Relaxed surfaces of Sn5S5P12 (Pm)

Miller indices refer to the conventional cell with roughly a = 4.5 Å, b = 19.7 Å, c = 11.6 Å, beta = 90.0°. A slab's termination, or an adsorbate's site, needn't be the most stable one. Unless it was free, the lattice is the bulk crystal's, which may come from another functional.

A (001) slab (24 P, 10 S and 10 Sn atoms), relaxed in r2SCAN+rVV10 with the first 22 atoms held:
44
Lattice="4.43 0 0 0 19.7581 0 0 0 22.8192" pbc="T T F"
P 0.46 0 9.275
P 1.947 1.612 9.366
P 0.46 3.235 9.398
P 0.46 16.523 9.398
P 1.947 18.147 9.366
P 1.931 4.876 9.531
P 1.931 14.882 9.531
P 0.457 6.532 9.608
P 0.457 13.226 9.608
P 1.921 8.204 9.663
P 0.455 9.879 9.696
P 1.921 11.554 9.663
Sn 3.663 0 12.583
Sn 3.666 4.019 12.64
Sn 3.666 15.739 12.64
Sn 3.659 7.942 12.733
Sn 3.659 11.816 12.733
S 1.925 2.009 12.911
S 1.925 17.749 12.911
S 1.905 5.974 13.052
S 1.893 9.879 13.138
S 1.905 13.784 13.052
P 4.144 0 7.161
P 2.685 1.664 7.245
P 2.685 18.094 7.245
P 4.147 3.324 7.283
P 4.147 16.434 7.283
P 2.68 4.967 7.415
P 2.68 14.791 7.415
P 4.148 6.607 7.49
P 4.148 13.151 7.49
P 2.678 8.243 7.553
P 4.146 9.879 7.575
P 2.678 11.515 7.553
S 4.143 0 15.111
S 4.134 3.946 15.18
S 4.134 15.812 15.18
S 4.119 7.899 15.287
S 4.119 11.859 15.287
Sn 1.464 1.976 15.463
Sn 1.464 17.782 15.463
Sn 1.439 5.924 15.595
Sn 1.439 13.834 15.595
Sn 1.423 9.879 15.676

A (001) slab (24 P, 10 S and 10 Sn atoms), relaxed in r2SCAN+rVV10 with the first 22 atoms held:
44
Lattice="4.43 0 0 0 19.7581 0 0 0 22.843" pbc="T T F"
S 4.151 0 9.697
S 4.129 3.943 9.765
S 4.129 15.816 9.765
S 4.086 7.896 9.867
S 4.086 11.862 9.867
Sn 1.463 1.978 10.02
Sn 1.463 17.78 10.02
Sn 1.414 5.93 10.155
Sn 1.376 9.879 10.236
Sn 1.414 13.828 10.155
P 2.618 0 13.147
P 1.15 1.666 13.241
P 1.15 18.092 13.241
P 2.625 3.326 13.273
P 2.625 16.432 13.273
P 1.15 4.969 13.413
P 1.15 14.789 13.413
P 2.633 6.608 13.486
P 1.156 8.243 13.547
P 1.156 11.515 13.547
P 2.633 13.15 13.486
P 2.635 9.879 13.572
Sn 3.689 0 7.151
Sn 3.674 3.996 7.216
Sn 3.674 15.763 7.216
Sn 3.647 7.93 7.316
Sn 3.647 11.828 7.316
S 1.942 1.992 7.481
S 1.942 17.766 7.481
S 1.906 5.951 7.62
S 1.906 13.807 7.62
S 1.883 9.879 7.707
P 3.348 0 15.284
P 0.398 1.617 15.367
P 3.358 3.249 15.4
P 3.358 16.51 15.4
P 0.398 18.142 15.367
P 0.4 4.883 15.527
P 0.4 14.875 15.527
P 3.373 6.544 15.601
P 3.373 13.215 15.601
P 0.406 8.207 15.656
P 3.378 9.879 15.685
P 0.406 11.551 15.656
